Relaxed structures from a DFT study of interstitial He at the intrinsic stacking fault on (111) in AlSb (F-43m)

They can include metastable forms, forms that only their symmetry keeps from distorting, and reference structures, such as a clean host or a free molecule. Many lattices were held, and may come from another functional. Learned potentials proposed many of the starting structures, and made any amorphous part.

A periodic cell with the fault and a point defect at one site (96 Al, 1 He and 96 Sb atoms), relaxed in r2SCAN:
193
Lattice="13.1117 -7.5701 0 0 15.1401 0 0 0 28.5801" pbc="T T T"
Sb 10.918 -3.779 2.647
Sb 6.565 3.791 2.647
Sb 2.186 11.346 2.647
Sb 6.555 -3.783 2.658
Sb -0.001 0 2.652
Sb 4.372 0.001 2.652
Sb 8.741 0.003 2.658
Sb 2.186 3.788 2.652
Sb 10.929 3.787 2.658
Sb 0 7.57 2.658
Sb 4.372 7.57 2.658
Sb 8.742 7.573 2.658
Al 8.74 -5.044 3.549
Al 13.103 -5.04 3.526
Al 6.556 -1.259 3.548
Al 10.926 -1.26 3.549
Al 4.381 2.53 3.526
Al 8.744 2.526 3.549
Al 2.186 6.31 3.548
Al 6.558 6.31 3.549
Al 10.927 6.31 3.548
Al 0.001 10.093 3.549
Al 4.372 10.093 3.549
Al 2.186 13.868 3.526
Sb 8.742 -5.046 6.225
Sb 13.095 -5.036 6.195
Sb 6.558 -1.262 6.224
Sb 10.926 -1.262 6.225
Sb 4.389 2.534 6.195
Sb 8.742 2.524 6.225
Sb 2.186 6.31 6.224
Sb 6.558 6.309 6.225
Sb 10.926 6.308 6.224
Sb 0.001 10.093 6.225
Sb 4.371 10.093 6.225
Sb 2.186 13.858 6.195
Al 2.186 1.262 6.996
Al 10.927 -6.309 7.115
Al 4.373 -2.523 7.115
Al 8.742 -2.523 7.119
Al 6.557 1.261 7.115
Al 10.927 1.262 7.115
Al 0.002 5.048 7.114
Al 4.371 5.048 7.115
Al 8.742 5.047 7.119
Al 2.186 8.833 7.119
Al 6.557 8.832 7.116
Al 0 12.617 7.115
Sb 2.186 1.261 9.637
Sb 10.927 -6.31 9.793
Sb 4.372 -2.523 9.792
Sb 8.743 -2.525 9.794
Sb 6.556 1.26 9.792
Sb 10.926 1.261 9.791
Sb 0.001 5.046 9.792
Sb 4.37 5.046 9.792
Sb 8.74 5.045 9.795
Sb 2.186 8.833 9.794
Sb 6.556 8.831 9.792
Sb 0 12.617 9.792
Al 6.557 -3.786 10.691
Al 10.928 -3.786 10.693
Al 0.014 0.007 10.673
Al 4.358 0.007 10.673
Al 8.742 -0.001 10.691
Al 2.186 3.769 10.673
Al 6.554 3.783 10.693
Al 10.927 3.784 10.691
Al 0 7.57 10.689
Al 4.371 7.57 10.691
Al 8.741 7.569 10.691
Al 2.186 11.357 10.693
He 2.184 1.261 12.136
Sb 10.93 -3.789 13.382
Sb 4.371 -0.002 13.405
Sb 8.744 -0.004 13.379
Sb 13.11 0.004 13.378
Sb 2.184 3.786 13.404
Sb 6.55 3.781 13.382
Sb 10.921 3.781 13.379
Sb 4.369 7.573 13.379
Sb 8.736 7.567 13.379
Sb 13.109 7.567 13.404
Sb 2.185 11.359 13.382
Sb 6.559 11.351 13.379
Al 4.377 -2.527 14.283
Al 8.744 -2.527 14.279
Al 6.56 1.255 14.283
Al 10.925 1.26 14.28
Al 8.736 5.043 14.279
Al 13.103 5.043 14.283
Al 0.001 5.053 14.283
Al 4.367 5.053 14.283
Al 2.183 8.835 14.279
Al 6.554 8.83 14.281
Al 10.92 8.825 14.283
Al 2.183 1.26 14.418
Sb 8.74 -2.524 16.968
Sb 13.109 -2.522 16.971
Sb 6.557 1.262 16.971
Sb 10.925 1.261 16.968
Sb 4.371 5.048 16.971
Sb 8.74 5.046 16.968
Sb 13.11 5.044 16.971
Sb 2.184 8.831 16.967
Sb 6.555 8.831 16.969
Sb 10.923 8.832 16.971
Sb 4.37 12.614 16.972
Sb 2.184 1.261 17.07
Al 6.556 -3.786 17.865
Al 10.924 -3.785 17.866
Al 4.388 -0.011 17.887
Al 8.741 -0.001 17.865
Al 2.184 3.806 17.887
Al 6.556 3.785 17.866
Al 10.924 3.784 17.865
Al -0.001 7.571 17.865
Al 4.369 7.571 17.865
Al 8.739 7.569 17.864
Al 13.092 7.559 17.888
Al 2.184 11.353 17.866
Sb 6.555 -3.786 20.54
Sb 10.924 -3.785 20.541
Sb 8.74 -0.001 20.54
Sb 13.11 0.001 20.54
Sb 6.554 3.785 20.541
Sb 10.923 3.784 20.54
Sb 4.369 7.571 20.54
Sb 8.738 7.569 20.54
Sb 2.184 11.354 20.541
Sb 4.376 -0.005 20.557
Sb 2.183 3.793 20.557
Sb 13.102 7.565 20.557
Al 13.108 -5.046 21.435
Al 6.561 -1.266 21.438
Al 10.926 -1.261 21.431
Al 4.37 2.524 21.434
Al 8.739 2.522 21.431
Al 13.11 2.524 21.431
Al 2.183 6.316 21.439
Al 6.553 6.309 21.431
Al 10.918 6.304 21.439
Al 4.37 10.093 21.431
Al 8.74 10.092 21.431
Al 2.184 13.876 21.435
Sb 8.739 -5.047 24.107
Sb 13.109 -5.046 24.11
Sb 6.556 -1.263 24.111
Sb 10.925 -1.261 24.107
Sb 4.37 2.524 24.109
Sb 8.74 2.523 24.106
Sb 13.11 2.523 24.107
Sb 2.184 6.311 24.111
Sb 6.555 6.309 24.106
Sb 10.923 6.307 24.111
Sb 4.37 10.093 24.106
Sb 2.184 13.878 24.109
Al 4.37 -2.524 24.997
Al 8.741 -2.524 24.998
Al 13.11 -2.522 24.998
Al 2.184 1.262 24.998
Al 6.556 1.262 24.997
Al 10.925 1.262 24.998
Al 4.37 5.048 24.997
Al 8.739 5.046 24.998
Al 13.11 5.046 24.998
Al 2.184 8.833 24.998
Al 6.555 8.832 24.998
Al 10.924 8.832 24.998
Sb 10.925 -6.307 27.671
Sb 4.371 -2.524 27.671
Sb 8.738 -2.521 27.671
Sb 2.185 1.263 27.672
Sb 6.557 1.263 27.671
Sb 10.927 1.262 27.673
Sb -0.001 5.048 27.671
Sb 4.372 5.048 27.671
Sb 8.744 5.049 27.671
Sb 2.186 8.829 27.671
Sb 6.556 8.833 27.673
Sb 0 12.616 27.671
Al 6.555 -3.784 28.563
Al 10.922 -3.782 28.555
Al -0.001 0 28.558
Al 4.372 0 28.558
Al 8.742 0.002 28.563
Al 2.186 3.788 28.559
Al 6.56 3.788 28.555
Al 10.928 3.785 28.563
Al 0 7.57 28.563
Al 4.372 7.57 28.563
Al 8.741 7.572 28.563
Al 2.186 11.351 28.555

A periodic cell with the fault and a point defect at one site (96 Al, 1 He and 96 Sb atoms), relaxed in r2SCAN:
193
Lattice="13.1117 -7.5701 0 0 15.1401 0 0 0 28.5801" pbc="T T T"
Sb 13.11 -7.57 2.661
Sb 6.555 -3.783 2.659
Sb 10.926 -3.784 2.659
Sb 4.369 0.001 2.66
Sb 8.741 0.001 2.661
Sb 2.184 3.786 2.66
Sb 6.555 3.786 2.66
Sb 10.925 3.786 2.659
Sb 0 7.571 2.659
Sb 4.369 7.572 2.661
Sb 8.74 7.571 2.659
Sb 2.184 11.357 2.658
Al 8.74 -5.045 3.548
Al 2.184 -1.26 3.55
Al 6.555 -1.26 3.55
Al 10.927 -1.261 3.549
Al 6.555 6.31 3.55
Al 10.925 6.309 3.55
Al -0.001 10.095 3.548
Al 4.37 10.096 3.549
Al -0.001 2.524 3.55
Al 4.37 2.524 3.55
Al 8.74 2.524 3.55
Al 2.185 6.309 3.55
Sb 8.74 -5.046 6.223
Sb 2.184 -1.26 6.225
Sb 6.554 -1.26 6.225
Sb 10.926 -1.261 6.225
Sb -0.001 2.524 6.225
Sb 4.369 2.524 6.226
Sb 8.739 2.524 6.225
Sb 2.185 6.308 6.225
Sb 6.554 6.309 6.225
Sb 10.924 6.309 6.225
Sb -0.001 10.094 6.223
Sb 4.369 10.095 6.225
Al 10.925 -6.308 7.113
Al 4.369 -2.522 7.115
Al 8.74 -2.523 7.113
Al 2.185 1.263 7.117
Al 6.555 1.263 7.117
Al 10.925 1.262 7.113
Al -0.001 5.047 7.115
Al 4.37 5.047 7.117
Al 8.739 5.047 7.116
Al 2.184 8.833 7.113
Al 6.555 8.833 7.113
Al -0.001 12.617 7.113
Sb 10.925 -6.308 9.788
Sb 4.369 -2.523 9.791
Sb 8.739 -2.524 9.788
Sb 13.11 -2.524 9.791
Sb 2.184 1.262 9.792
Sb 6.554 1.262 9.792
Sb 10.925 1.262 9.788
Sb 4.369 5.046 9.792
Sb 8.739 5.047 9.791
Sb 13.11 5.047 9.788
Sb 2.183 8.832 9.788
Sb 6.554 8.832 9.788
Al 6.555 -3.785 10.685
Al 10.924 -3.785 10.686
Al 4.369 0 10.691
Al 8.74 0 10.686
Al 13.11 0.001 10.685
Al 2.183 3.785 10.691
Al 6.555 3.785 10.691
Al 10.925 3.785 10.685
Al 4.369 7.571 10.686
Al 8.74 7.571 10.685
Al 13.109 7.57 10.686
Al 2.183 11.355 10.685
Sb 10.922 -3.786 13.373
Sb 4.368 0 13.379
Sb 8.741 -0.002 13.373
Sb 13.109 0.002 13.373
Sb 2.183 3.784 13.379
Sb 6.553 3.784 13.379
Sb 10.926 3.784 13.373
Sb 4.368 7.572 13.373
Sb 8.738 7.572 13.373
Sb 13.107 7.569 13.373
Sb 2.181 11.354 13.373
Sb 6.555 11.353 13.373
Al 8.738 -2.524 14.277
Al 13.106 -2.522 14.269
Al 2.178 1.259 14.278
Al 6.558 1.258 14.278
Al 10.924 1.262 14.276
Al 8.742 5.048 14.269
Al 13.109 5.046 14.276
Al 4.368 5.051 14.278
Al 2.182 8.831 14.276
Al 6.553 8.831 14.277
Al 10.923 8.832 14.276
Al 4.368 12.612 14.269
Sb 10.927 -6.306 16.964
Sb 8.737 -2.524 16.964
Sb 13.09 -2.511 16.956
Sb 2.179 1.258 16.962
Sb 6.56 1.258 16.962
Sb 10.924 1.264 16.964
Sb 4.37 5.052 16.962
Sb 8.762 5.059 16.956
Sb 2.183 8.829 16.964
Sb 6.556 8.828 16.965
Sb 0.002 12.616 16.964
Sb 4.37 12.591 16.956
Al 4.37 -0.037 17.849
Al 2.153 3.803 17.848
Al 6.588 3.803 17.848
Al 10.919 -3.785 17.862
Al 8.741 -0.001 17.86
Al 13.107 0.006 17.862
Al 10.933 3.785 17.862
Al 4.369 7.57 17.86
Al 8.744 7.576 17.862
Al 13.11 7.569 17.86
Al 2.181 11.349 17.862
Al 6.559 11.348 17.862
He 4.37 2.523 18.754
Sb 10.923 -3.784 20.538
Sb 0.001 0.001 20.536
Sb 4.369 -0.008 20.542
Sb 8.738 0.001 20.537
Sb 13.109 0.001 20.538
Sb 2.177 3.788 20.542
Sb 6.561 3.788 20.541
Sb 10.927 3.786 20.538
Sb 4.369 7.567 20.537
Sb 8.742 7.571 20.538
Sb 2.184 11.352 20.538
Sb 6.554 11.353 20.538
Al 8.74 -5.047 21.43
Al 13.108 -5.045 21.431
Al 6.554 -1.265 21.431
Al 10.923 -1.261 21.428
Al 8.742 2.525 21.431
Al 13.11 2.523 21.43
Al 2.182 6.309 21.431
Al 6.558 6.308 21.431
Al 10.928 6.31 21.428
Al 4.369 10.09 21.428
Al 2.184 13.875 21.431
Al 4.369 2.523 21.465
Sb 8.739 -5.046 24.106
Sb 13.108 -5.047 24.107
Sb 6.555 -1.262 24.107
Sb 10.924 -1.262 24.105
Sb 4.368 2.524 24.131
Sb 8.74 2.523 24.107
Sb 13.109 2.523 24.106
Sb 2.183 6.31 24.107
Sb 6.554 6.31 24.107
Sb 10.924 6.309 24.105
Sb 4.368 10.094 24.105
Sb 2.182 13.878 24.107
Al 4.368 -2.523 24.997
Al 8.74 -2.523 24.998
Al 13.11 -2.523 24.997
Al 2.178 1.259 25.003
Al 6.559 1.259 25.003
Al 10.925 1.261 24.998
Al 8.739 5.047 24.997
Al 13.108 5.047 24.998
Al 4.369 5.053 25.003
Al 2.183 8.833 24.998
Al 6.553 8.833 24.998
Al 10.923 8.831 24.998
Sb 4.368 -2.523 27.673
Sb 8.739 -2.523 27.674
Sb 13.109 -2.523 27.673
Sb 2.181 1.261 27.677
Sb 6.555 1.261 27.678
Sb 10.924 1.262 27.674
Sb 4.368 5.05 27.678
Sb 8.738 5.047 27.673
Sb 13.108 5.047 27.673
Sb 2.183 8.833 27.673
Sb 6.553 8.833 27.674
Sb 10.923 8.832 27.673
Al 6.554 -3.783 28.563
Al 10.924 -3.785 28.563
Al 4.368 0 28.564
Al 8.741 0 28.566
Al 13.11 0 28.564
Al 2.183 3.786 28.564
Al 6.554 3.786 28.564
Al 10.923 3.785 28.563
Al 4.368 7.573 28.566
Al 8.738 7.571 28.564
Al 13.107 7.57 28.566
Al 2.183 11.357 28.563

A periodic cell with the fault and a point defect at one site (96 Al, 1 He and 96 Sb atoms), relaxed in r2SCAN:
193
Lattice="13.1117 -7.5701 0 0 15.1401 0 0 0 28.5801" pbc="T T T"
Al 6.558 3.783 0.021
Sb 10.925 -3.786 2.659
Sb 4.368 -0.002 2.66
Sb 8.741 -0.002 2.66
Sb 2.182 3.783 2.66
Sb 6.555 3.784 2.686
Sb 10.927 3.783 2.66
Sb -0.001 7.569 2.658
Sb 4.369 7.571 2.66
Sb 8.74 7.57 2.661
Sb 13.11 7.569 2.658
Sb 2.183 11.354 2.659
Sb 6.554 11.354 2.658
Al 6.554 -1.263 3.55
Al 8.739 -5.047 3.551
Al 13.109 -5.049 3.551
Al 10.926 -1.263 3.551
Al 4.364 2.519 3.557
Al 8.745 2.519 3.557
Al 2.184 6.307 3.55
Al 6.554 6.314 3.557
Al 10.925 6.307 3.551
Al -0.001 10.091 3.551
Al 4.369 10.094 3.551
Al 2.182 13.877 3.551
Sb 13.107 -5.047 6.227
Sb 6.552 -1.262 6.226
Sb 10.923 -1.262 6.227
Sb 4.364 2.522 6.231
Sb 8.739 2.522 6.232
Sb 13.108 2.523 6.227
Sb 2.181 6.308 6.227
Sb 6.552 6.31 6.232
Sb 10.922 6.308 6.227
Sb 4.367 10.094 6.227
Sb 8.737 10.094 6.227
Sb 2.18 13.878 6.227
Al 8.737 -2.523 7.117
Al 13.108 -2.524 7.118
Al 2.179 1.26 7.12
Al 6.552 1.261 7.118
Al 10.924 1.261 7.121
Al 4.366 5.047 7.119
Al 8.738 5.047 7.119
Al 13.107 5.046 7.118
Al 2.182 8.831 7.118
Al 6.552 8.834 7.12
Al 10.922 8.831 7.118
Al 4.366 12.617 7.117
Sb 8.737 -2.523 9.793
Sb 13.108 -2.523 9.793
Sb 2.18 1.262 9.795
Sb 6.552 1.262 9.793
Sb 10.923 1.261 9.795
Sb 4.366 5.047 9.794
Sb 8.737 5.047 9.794
Sb 13.107 5.047 9.793
Sb 2.181 8.832 9.793
Sb 6.552 8.833 9.795
Sb 10.922 8.832 9.793
Sb 4.366 12.617 9.792
Al 6.552 -3.784 10.691
Al 10.922 -3.784 10.69
Al 4.367 0 10.69
Al 8.737 0 10.691
Al 13.109 0 10.691
Al 2.181 3.785 10.691
Al 6.552 3.785 10.69
Al 10.923 3.785 10.691
Al 4.366 7.571 10.691
Al 8.737 7.571 10.691
Al 13.107 7.57 10.691
Al 2.181 11.356 10.69
Sb 10.922 -3.785 13.377
Sb 4.366 0 13.377
Sb 8.736 0 13.378
Sb 13.107 0 13.378
Sb 2.181 3.785 13.378
Sb 6.551 3.785 13.377
Sb 10.922 3.785 13.378
Sb 4.366 7.57 13.378
Sb 8.737 7.57 13.378
Sb 13.107 7.57 13.378
Sb 2.181 11.355 13.377
Sb 6.551 11.355 13.378
Al 8.737 -2.524 14.278
Al 13.107 -2.524 14.278
Al 2.181 1.262 14.277
Al 6.551 1.262 14.278
Al 10.922 1.262 14.277
Al 4.366 5.047 14.279
Al 8.736 5.047 14.279
Al 13.108 5.047 14.278
Al 2.181 8.832 14.278
Al 6.551 8.832 14.277
Al 10.922 8.832 14.278
Al 4.366 12.617 14.278
Sb 10.927 -6.308 16.965
Sb 4.37 -2.524 16.965
Sb 8.741 -2.524 16.965
Sb 2.186 1.262 16.963
Sb 6.555 1.262 16.965
Sb 10.925 1.262 16.964
Sb -0.001 5.047 16.965
Sb 4.371 5.046 16.965
Sb 8.74 5.046 16.965
Sb 2.184 8.832 16.965
Sb 6.555 8.83 16.964
Sb 0 12.617 16.964
Al 10.927 -3.785 17.859
Al 0.002 0.001 17.857
Al 4.371 -0.001 17.858
Al 8.741 -0.001 17.858
Al 2.185 3.785 17.858
Al 6.556 3.785 17.862
Al 10.927 3.785 17.858
Al -0.001 7.57 17.857
Al 4.37 7.57 17.858
Al 8.742 7.57 17.858
Al 2.185 11.355 17.859
Al 6.556 11.353 17.857
Sb 10.929 -3.786 20.534
Sb 0.006 0.001 20.531
Sb 4.373 -0.002 20.533
Sb 8.743 -0.002 20.532
Sb 13.11 0.001 20.532
Sb 2.187 3.784 20.533
Sb 6.558 3.784 20.537
Sb 10.929 3.785 20.532
Sb 4.372 7.569 20.533
Sb 8.744 7.569 20.532
Sb 6.558 11.349 20.531
Sb 2.188 11.354 20.534
Al 8.745 -5.048 21.426
Al 2.189 -1.263 21.426
Al 6.558 -1.267 21.418
Al 10.927 -1.263 21.426
Al 0.003 2.524 21.426
Al 4.371 2.521 21.425
Al 8.746 2.521 21.424
Al 2.184 6.31 21.418
Al 6.558 6.31 21.425
Al 10.933 6.31 21.418
Al 0.003 10.094 21.426
Al 4.372 10.091 21.426
Sb 2.191 -1.264 24.102
Sb 6.558 -1.287 24.093
Sb 10.926 -1.263 24.102
Sb 0.004 2.524 24.102
Sb 4.367 2.519 24.098
Sb 8.749 2.518 24.097
Sb 2.166 6.319 24.094
Sb 6.558 6.313 24.098
Sb 10.949 6.319 24.093
Sb 0.001 10.095 24.102
Sb 4.372 10.089 24.102
Sb 8.745 10.089 24.102
Al 10.932 -6.304 24.996
Al 8.747 -2.531 24.996
Al 13.107 -2.525 24.997
Al 6.558 1.226 24.982
Al 2.187 1.259 24.993
Al 10.93 1.26 24.993
Al 4.341 5.063 24.982
Al 8.774 5.063 24.981
Al 2.185 8.837 24.996
Al 6.559 8.83 24.993
Al 0.009 12.616 24.996
Al 4.37 12.609 24.996
He 6.559 3.786 25.888
Sb 10.929 -6.309 27.672
Sb 8.743 -2.527 27.672
Sb 2.189 1.262 27.67
Sb 6.557 1.253 27.676
Sb 10.926 1.262 27.671
Sb 0 5.047 27.672
Sb 4.367 5.048 27.676
Sb 8.749 5.049 27.675
Sb 2.185 8.831 27.672
Sb 6.558 8.828 27.671
Sb 0.003 12.617 27.671
Sb 4.372 12.613 27.672
Al 10.928 -3.787 28.563
Al 0.004 0 28.562
Al 4.372 -0.004 28.564
Al 8.742 -0.004 28.564
Al 13.11 0.001 28.562
Al 2.185 3.786 28.564
Al 10.93 3.786 28.564
Al 4.37 7.569 28.564
Al 8.745 7.569 28.565
Al 2.187 11.354 28.563
Al 6.557 11.351 28.562

A periodic cell with the fault and a point defect at one site (96 Al, 1 He and 96 Sb atoms), relaxed in r2SCAN:
193
Lattice="13.1117 -7.5701 0 0 15.1401 0 0 0 28.5801" pbc="T T T"
Al 8.774 -0.018 -0.002
Al 4.372 7.608 -0.002
Al 13.08 7.552 -0.002
Sb 6.555 -3.781 2.66
Sb 10.926 -3.785 2.659
Sb 4.369 0 2.661
Sb 8.746 -0.002 2.671
Sb 2.183 3.787 2.66
Sb 6.556 3.787 2.66
Sb 10.924 3.786 2.66
Sb 0.001 7.571 2.66
Sb 4.37 7.579 2.67
Sb 8.738 7.572 2.66
Sb 13.104 7.568 2.671
Sb 2.184 11.358 2.66
Al 4.369 2.525 3.549
Al 13.11 2.525 3.549
Al 8.74 -5.045 3.55
Al 2.184 -1.26 3.553
Al 6.555 -1.26 3.553
Al 10.931 -1.264 3.556
Al -0.001 2.525 3.552
Al 8.74 2.525 3.552
Al 2.185 6.31 3.553
Al 6.554 6.31 3.553
Al 10.919 6.307 3.557
Al 4.37 10.102 3.557
Sb 8.738 -5.045 6.226
Sb 13.109 -5.046 6.228
Sb 2.182 -1.26 6.228
Sb 6.553 -1.26 6.228
Sb 10.927 -1.262 6.23
Sb 4.368 2.525 6.225
Sb 8.739 2.524 6.228
Sb 13.109 2.525 6.225
Sb 2.182 6.309 6.228
Sb 6.553 6.31 6.228
Sb 10.921 6.308 6.231
Sb 4.368 10.098 6.231
Al 10.923 -6.307 7.117
Al 4.368 -2.519 7.121
Al 8.739 -2.522 7.117
Al 2.183 1.264 7.117
Al 6.553 1.263 7.117
Al 10.925 1.263 7.116
Al -0.001 5.047 7.122
Al 4.368 5.047 7.117
Al 8.736 5.047 7.121
Al 13.109 5.048 7.116
Al 2.183 8.833 7.117
Al 6.553 8.833 7.117
Sb 4.367 -2.522 9.795
Sb 8.738 -2.523 9.791
Sb 13.109 -2.524 9.795
Sb 2.183 1.262 9.792
Sb 6.553 1.262 9.793
Sb 10.924 1.262 9.791
Sb 4.368 5.046 9.793
Sb 8.737 5.046 9.795
Sb 13.109 5.047 9.791
Sb 2.182 8.832 9.791
Sb 6.553 8.832 9.792
Sb 10.923 8.832 9.792
Al 13.109 -7.57 10.688
Al 6.554 -3.785 10.688
Al 10.923 -3.785 10.689
Al 4.368 0.002 10.692
Al 8.739 0 10.688
Al 13.109 0.001 10.689
Al 2.183 3.785 10.692
Al 6.552 3.785 10.692
Al 10.924 3.785 10.688
Al 4.368 7.57 10.688
Al 8.738 7.571 10.689
Al 2.182 11.355 10.689
Sb 10.922 -3.786 13.376
Sb 4.366 -0.001 13.378
Sb 8.737 -0.001 13.376
Sb 13.108 0 13.376
Sb 2.182 3.784 13.378
Sb 6.552 3.785 13.378
Sb 10.924 3.784 13.375
Sb 4.366 7.57 13.376
Sb 8.737 7.571 13.376
Sb 13.107 7.569 13.375
Sb 2.18 11.354 13.375
Sb 6.553 11.354 13.375
Al 8.737 -2.524 14.278
Al 13.107 -2.524 14.274
Al 2.18 1.26 14.278
Al 6.552 1.261 14.278
Al 10.922 1.261 14.277
Al 4.367 5.047 14.278
Al 8.739 5.047 14.274
Al 13.108 5.046 14.277
Al 2.181 8.831 14.278
Al 6.551 8.831 14.278
Al 10.923 8.831 14.278
Al 4.367 12.614 14.274
Sb 10.926 -6.308 16.965
Sb 8.739 -2.524 16.965
Sb 13.108 -2.522 16.96
Sb 2.184 1.261 16.964
Sb 6.556 1.261 16.964
Sb 10.925 1.262 16.965
Sb 4.37 5.047 16.964
Sb 8.744 5.049 16.96
Sb 2.184 8.831 16.965
Sb 6.555 8.831 16.964
Sb 0 12.617 16.964
Sb 4.37 12.612 16.96
Al 6.555 -3.786 17.859
Al 10.925 -3.784 17.859
Al -0.001 0 17.86
Al 4.37 -0.005 17.852
Al 8.741 0 17.859
Al 2.181 3.787 17.852
Al 6.56 3.787 17.852
Al 10.927 3.785 17.859
Al -0.001 7.57 17.859
Al 4.37 7.57 17.86
Al 8.741 7.57 17.858
Al 2.184 11.355 17.859
Sb 6.556 -3.786 20.534
Sb 10.926 -3.784 20.535
Sb 0 0 20.535
Sb 4.371 -0.008 20.525
Sb 8.742 0 20.535
Sb 2.18 3.789 20.526
Sb 6.564 3.788 20.525
Sb 10.928 3.786 20.534
Sb 0 7.57 20.534
Sb 4.372 7.57 20.535
Sb 8.743 7.57 20.534
Sb 2.186 11.354 20.534
Al 8.742 -5.047 21.427
Al 2.186 -1.262 21.426
Al 6.558 -1.263 21.426
Al 10.928 -1.261 21.427
Al 0 2.524 21.427
Al 4.372 2.523 21.385
Al 8.744 2.523 21.426
Al 2.186 6.31 21.426
Al 6.558 6.309 21.426
Al 10.927 6.309 21.427
Al 0.001 10.093 21.427
Al 4.371 10.093 21.427
Sb 4.374 2.525 24.047
Sb 8.745 -5.046 24.103
Sb 2.187 -1.261 24.102
Sb 6.561 -1.262 24.102
Sb 10.931 -1.261 24.103
Sb 0.002 2.523 24.103
Sb 8.746 2.523 24.102
Sb 2.187 6.311 24.102
Sb 6.559 6.312 24.102
Sb 10.928 6.308 24.103
Sb 0.004 10.095 24.103
Sb 4.374 10.096 24.103
Al 10.929 -6.309 24.995
Al 4.374 -2.52 24.995
Al 8.746 -2.522 24.995
Al 2.188 1.261 24.994
Al 6.561 1.261 24.993
Al 10.931 1.262 24.995
Al 0.004 5.047 24.995
Al 8.742 5.047 24.995
Al 4.373 5.052 24.992
Al 2.189 8.835 24.994
Al 6.559 8.836 24.995
Al 0.001 12.618 24.994
He 4.373 2.524 26.777
Sb 4.372 -2.522 27.672
Sb 8.749 -2.53 27.671
Sb 2.142 1.236 27.69
Sb 6.601 1.237 27.69
Sb 10.937 1.26 27.671
Sb 0.002 5.048 27.672
Sb 8.742 5.048 27.671
Sb 13.106 5.04 27.671
Sb 4.372 5.099 27.689
Sb 2.184 8.843 27.671
Sb 6.56 8.843 27.671
Sb 10.918 8.83 27.671
Al 6.559 -3.778 28.564
Al 10.932 -3.789 28.564
Al 4.371 -0.001 28.565
Al 2.185 3.786 28.564
Al 6.559 3.787 28.564
Al 10.923 3.781 28.564
Al 0.008 7.57 28.564
Al 8.736 7.57 28.565
Al 2.184 11.363 28.565
